Relaxed structures from a DFT study of gaseous CoOCl; name: chlorooxocobalt

They can include metastable forms and fragments. An ion may have rearranged or come apart. Learned potentials proposed many of the starting structures.

The neutral form of CoOCl (1 Cl, 1 Co and 1 O atoms, quintet), relaxed in ωB97X-D3(BJ):
3
pbc="F F F"
Co 0.16 -0.014 0.059
O 1.672 -0.153 0.614
Cl -1.832 0.168 -0.673

The cation of CoOCl (1 Cl, 1 Co and 1 O atoms, charge +1, quartet), relaxed in ωB97X-D3(BJ):
3
pbc="F F F"
Co 0.343 0.436 -0.442
O 1.206 -0.244 0.657
Cl -1.549 -0.191 -0.215

The anion of CoOCl (1 Cl, 1 Co and 1 O atoms, charge -1, quartet), relaxed in ωB97X-D3(BJ):
3
pbc="F F F"
Co 0.038 0.15 -0.091
O 0.396 1.534 -0.933
Cl -0.434 -1.684 1.024
